Relaxed point defects in CsAg5Te3 (P42/mnm)

Each is one defect in a periodic cell, named by the atoms that it adds and removes. Nearby atoms may have rearranged, and its site needn't be the most stable one. Unless it was free, the lattice is the bulk crystal's, which may come from another functional.

One interstitial H atom (Ag60Cs12HTe36, charge +1), loosely relaxed in r2SCAN:
109
Lattice="0 0 13.8058 14.7925 0 0 0 14.7925 0" pbc="T T T"
Ag 5.829 0.026 0.046
Ag 14.479 8.877 0.001
Te 9.333 2.683 0.14
Te 12.295 5.769 0.054
Ag 11.583 8.661 0.13
Ag 8.912 14.639 0.069
Te 5.747 5.429 0.222
Te 5.533 12.06 0.23
Ag 3.087 6.15 0.262
Ag 8.455 11.648 0.309
Te 13.268 1.474 2.233
Te 4.88 1.824 2.159
Ag 1.116 10.485 2.215
Te 1.501 13.252 2.232
Ag 7.65 1.517 2.269
Te 1.459 4.795 2.289
Ag 9.959 9.945 2.309
Te 13.02 9.994 2.317
Te 9.977 13.061 2.27
Ag 10.521 1.145 2.352
Ag 13.212 4.243 2.443
Cs 9.115 5.833 2.371
Ag 13.213 7.184 2.413
Ag 1.446 7.598 2.37
Cs 5.714 8.94 2.358
Ag 7.148 13.331 2.384
Ag 4.23 13.759 2.375
Ag 4.161 4.657 2.891
Ag 5.86 0.292 4.507
Cs 1.596 1.644 4.544
Ag 6.207 3.146 4.484
Te 2.542 9.21 4.521
Ag 8.61 11.683 4.522
Ag 8.88 14.595 4.544
Ag 12.09 2.522 4.583
Te 9.111 2.622 4.583
Ag 11.638 8.593 4.6
Ag 14.53 8.917 4.609
Te 5.675 12.259 4.63
Ag 2.687 12.377 4.591
Cs 13.238 13.142 4.568
Te 12.193 5.694 4.714
Ag 0.213 5.934 4.664
Te 5.873 5.902 4.666
Te 8.859 8.93 4.668
Ag 3.1 6.457 4.876
Ag 1.253 10.599 6.685
Te 10.052 13.073 6.725
Ag 10.507 1.238 6.833
Ag 7.615 1.562 6.781
Te 4.79 1.839 6.783
Ag 7.198 13.285 6.835
Ag 4.307 13.756 6.76
Te 13.293 1.505 6.887
Ag 13.566 4.252 6.921
Te 1.701 4.879 6.911
Te 13.121 9.937 6.915
Ag 4.643 5.091 7.047
Cs 9.022 5.767 6.993
Ag 13.278 7.151 7.033
Ag 1.47 7.721 6.972
Cs 5.715 9.133 6.986
Ag 10.24 9.779 6.959
Te 1.549 13.315 6.965
Ag 8.772 11.618 8.806
Ag 5.921 0.303 8.924
Ag 6.169 3.246 8.856
Ag 8.956 14.549 8.895
Ag 11.919 2.497 9.128
Cs 1.701 1.706 9.202
Te 8.998 2.552 9.22
Ag 0.307 5.921 9.212
Ag 3.137 6.545 9.179
Te 2.435 9.327 9.171
Ag 3.099 12.567 9.177
Cs 13.109 13.077 9.2
Te 12.292 5.563 9.268
Ag 11.648 8.41 9.274
Te 8.934 8.917 9.312
Ag 14.46 8.918 9.297
Te 5.91 12.331 9.299
Te 5.853 5.948 9.409
Ag 7.811 0.942 11.33
Te 4.982 1.447 11.413
Te 13.349 1.537 11.386
Ag 13.936 4.241 11.399
Ag 1.5 7.695 11.399
Te 1.492 13.178 11.413
Te 9.838 13.405 11.423
Ag 5.022 4.298 11.481
Te 1.943 4.913 11.477
Cs 9.16 5.729 11.518
Ag 13.307 7.113 11.493
Cs 5.57 9.135 11.476
Te 12.852 9.896 11.545
Ag 0.847 10.498 11.536
Ag 9.378 10.612 11.529
Ag 10.619 1.686 11.686
Ag 7.127 12.937 11.841
Ag 4.22 13.34 11.814
Ag 6.633 2.687 13.366
H 6.541 6.754 13.39
Ag 0.263 5.869 13.606
Cs 1.696 1.618 13.708
Ag 12.559 2.892 13.702
Te 8.833 8.905 13.727
Ag 2.39 11.91 13.739
Cs 13.091 13.16 13.728
Te 2.498 8.979 13.786

One interstitial H atom (Ag60Cs12HTe36, charge -1), relaxed in r2SCAN:
109
Lattice="0 0 13.8058 14.7925 0 0 0 14.7925 0" pbc="T T T"
Te 12.234 5.759 0.007
Ag 11.657 8.677 0.017
Te 5.6 12.075 0.002
Ag 6.22 3.144 0.199
Ag 8.527 11.675 0.243
H 7.381 0.034 1.157
Ag 10.532 1.162 1.963
Ag 4.266 13.675 2.08
Ag 1.218 10.533 2.234
Ag 7.633 1.509 2.343
Te 13.271 1.542 2.317
Te 4.665 1.816 2.299
Ag 13.554 4.299 2.263
Ag 4.714 4.826 2.297
Te 1.672 4.859 2.299
Cs 9.038 5.786 2.304
Ag 13.307 7.176 2.335
Ag 1.485 7.65 2.288
Cs 5.749 9.038 2.302
Ag 10.064 10.037 2.273
Te 13.108 9.963 2.307
Te 10.134 13.034 2.299
Te 1.513 13.286 2.322
Ag 7.174 13.317 2.376
Ag 5.856 0.262 4.495
Te 9.108 2.553 4.539
Ag 6.18 3.127 4.485
Ag 8.691 11.691 4.493
Cs 1.615 1.657 4.62
Ag 12.125 2.686 4.611
Te 12.214 5.701 4.618
Ag 0.215 5.894 4.592
Te 5.873 5.902 4.629
Ag 3.107 6.234 4.553
Ag 11.677 8.626 4.623
Te 8.906 8.911 4.593
Ag 14.575 8.925 4.602
Te 2.573 9.143 4.567
Ag 2.758 12.219 4.593
Te 5.73 12.255 4.586
Cs 13.164 13.163 4.626
Ag 8.927 14.556 4.552
Ag 10.51 1.208 6.846
Ag 7.634 1.563 6.839
Ag 4.282 13.588 6.849
Te 13.275 1.534 6.914
Te 4.842 1.696 6.883
Ag 13.596 4.29 6.9
Ag 4.78 4.671 6.906
Te 1.705 4.857 6.886
Cs 9.038 5.724 6.896
Ag 13.284 7.166 6.911
Ag 1.532 7.647 6.858
Cs 5.757 9.084 6.893
Te 13.101 9.958 6.906
Ag 10.067 10.114 6.856
Ag 1.219 10.52 6.859
Te 9.944 13.105 6.899
Te 1.52 13.274 6.911
Ag 7.156 13.306 6.909
Te 8.925 8.925 9.148
Ag 5.878 0.257 9.198
Cs 1.676 1.65 9.192
Te 9.071 2.543 9.18
Ag 12.023 2.638 9.188
Ag 6.169 3.135 9.197
Te 12.245 5.69 9.216
Ag 0.238 5.879 9.194
Te 5.871 5.901 9.195
Ag 3.114 6.185 9.184
Ag 11.685 8.594 9.226
Ag 14.564 8.913 9.212
Te 2.554 9.108 9.174
Ag 2.714 12.132 9.202
Te 5.698 12.262 9.222
Cs 13.117 13.166 9.2
Ag 8.913 14.555 9.244
Ag 8.603 11.684 9.251
Ag 7.643 1.541 11.545
Te 13.266 1.543 11.464
Te 4.842 1.707 11.514
Ag 4.767 4.711 11.517
Te 1.707 4.829 11.493
Cs 9.049 5.785 11.456
Ag 13.278 7.192 11.502
Ag 1.52 7.623 11.473
Cs 5.747 9.047 11.467
Te 13.094 9.99 11.495
Ag 10.049 10.055 11.472
Ag 1.221 10.522 11.512
Te 9.943 13.097 11.535
Te 1.51 13.283 11.476
Ag 13.583 4.303 11.575
Ag 7.145 13.253 11.577
Ag 4.279 13.561 11.615
Ag 10.51 1.222 11.673
Ag 5.878 0.239 13.732
Ag 8.868 14.571 13.732
Cs 1.617 1.645 13.785
Ag 12.195 2.723 13.787
Te 9.163 2.764 13.756
Ag 0.237 5.917 13.792
Te 5.897 5.913 13.783
Ag 3.129 6.162 13.798
Te 8.894 8.918 13.761
Ag 14.548 8.907 13.804
Te 2.55 9.078 13.774
Ag 2.611 12.123 13.799
Cs 13.182 13.172 13.789

One interstitial H atom (Ag60Cs12HTe36, atomic moments summing to 0.7 μB), loosely relaxed in r2SCAN:
109
Lattice="0 0 13.8058 14.7925 0 0 0 14.7925 0" pbc="T T T"
Cs 1.675 1.72 0.03
Te 6.083 5.945 0.017
Ag 2.151 11.637 0.023
Te 5.551 12.276 0.012
Cs 13.093 13.196 0
Ag 12.48 3.027 0.055
Te 12.364 5.89 0.085
Ag 14.576 9.166 0.088
Ag 8.353 11.663 0.056
H 3.603 4.011 0.891
Ag 7.669 1.536 2.163
Ag 4.67 4.562 2.233
Ag 1.393 7.745 2.245
Cs 5.681 9.084 2.241
Te 1.519 13.271 2.24
Ag 10.497 1.123 2.342
Te 4.901 1.543 2.32
Te 13.236 1.479 2.287
Te 1.278 4.957 2.329
Cs 9.168 5.735 2.291
Te 12.962 9.917 2.339
Ag 9.836 10.111 2.25
Te 9.928 13.045 2.303
Ag 7.124 13.328 2.274
Ag 0.97 10.579 2.514
Ag 4.255 13.422 2.479
Ag 13.255 7.115 2.562
Ag 13.294 4.209 2.675
Ag 3.015 6.078 4.294
Ag 6.087 3.056 4.505
Te 5.764 5.828 4.468
Te 2.523 9.099 4.535
Cs 1.65 1.701 4.561
Te 9 2.54 4.579
Ag 11.917 2.451 4.617
Te 8.877 8.867 4.559
Ag 8.626 11.652 4.63
Ag 2.582 12.069 4.6
Te 5.716 12.144 4.631
Cs 13.123 13.162 4.597
Ag 8.891 14.538 4.598
Ag 5.86 0.15 4.669
Ag 11.622 8.497 4.729
Ag 14.491 8.901 4.679
Te 12.084 5.61 4.837
Ag 0.105 5.884 4.794
Ag 4.954 4.524 6.83
Ag 1.498 7.657 6.83
Cs 5.743 9.015 6.845
Ag 1.1 10.556 6.82
Ag 4.267 13.402 6.842
Ag 7.616 1.479 6.902
Te 13.282 1.536 6.894
Te 4.798 1.598 6.936
Te 1.785 4.854 6.881
Cs 8.966 5.736 6.905
Te 13.011 10.003 6.915
Ag 9.943 10.067 6.86
Te 9.987 13.096 6.892
Te 1.501 13.309 6.895
Ag 7.186 13.276 6.931
Ag 10.52 1.212 6.962
Ag 13.247 7.198 7.004
Ag 13.705 4.281 7.052
Ag 6.231 3.113 9.13
Ag 0.261 5.947 9.127
Te 5.877 5.899 9.103
Ag 3.137 6.27 9.089
Te 2.585 9.218 9.056
Cs 1.642 1.635 9.225
Te 9.117 2.58 9.171
Ag 12.186 2.672 9.215
Te 8.917 8.888 9.177
Ag 14.565 8.955 9.16
Ag 8.663 11.655 9.191
Te 5.733 12.235 9.218
Ag 2.731 12.315 9.229
Cs 13.179 13.23 9.235
Ag 8.93 14.56 9.2
Ag 5.907 0.238 9.268
Te 12.273 5.701 9.294
Ag 11.677 8.625 9.264
Ag 1.601 7.652 11.256
Ag 1.253 10.573 11.269
Ag 10.574 1.159 11.362
Te 1.816 4.842 11.402
Ag 10.091 10.095 11.448
Ag 7.694 1.488 11.5
Te 4.876 1.771 11.513
Ag 5.243 4.652 11.492
Cs 9.204 5.755 11.505
Ag 13.311 7.261 11.513
Cs 5.737 9.068 11.46
Te 13.149 10.054 11.474
Te 9.954 13.08 11.486
Ag 4.323 13.642 11.469
Te 13.295 1.614 11.56
Ag 13.738 4.385 11.578
Te 1.579 13.312 11.595
Ag 7.176 13.259 11.572
Ag 0.417 6.201 13.609
Ag 5.941 0.268 13.726
Ag 6.502 3.158 13.732
Ag 3.338 5.482 13.65
Te 2.547 8.841 13.679
Ag 11.644 8.798 13.704
Te 8.883 8.933 13.719
Te 9.3 2.507 13.761
Ag 8.936 14.517 13.802
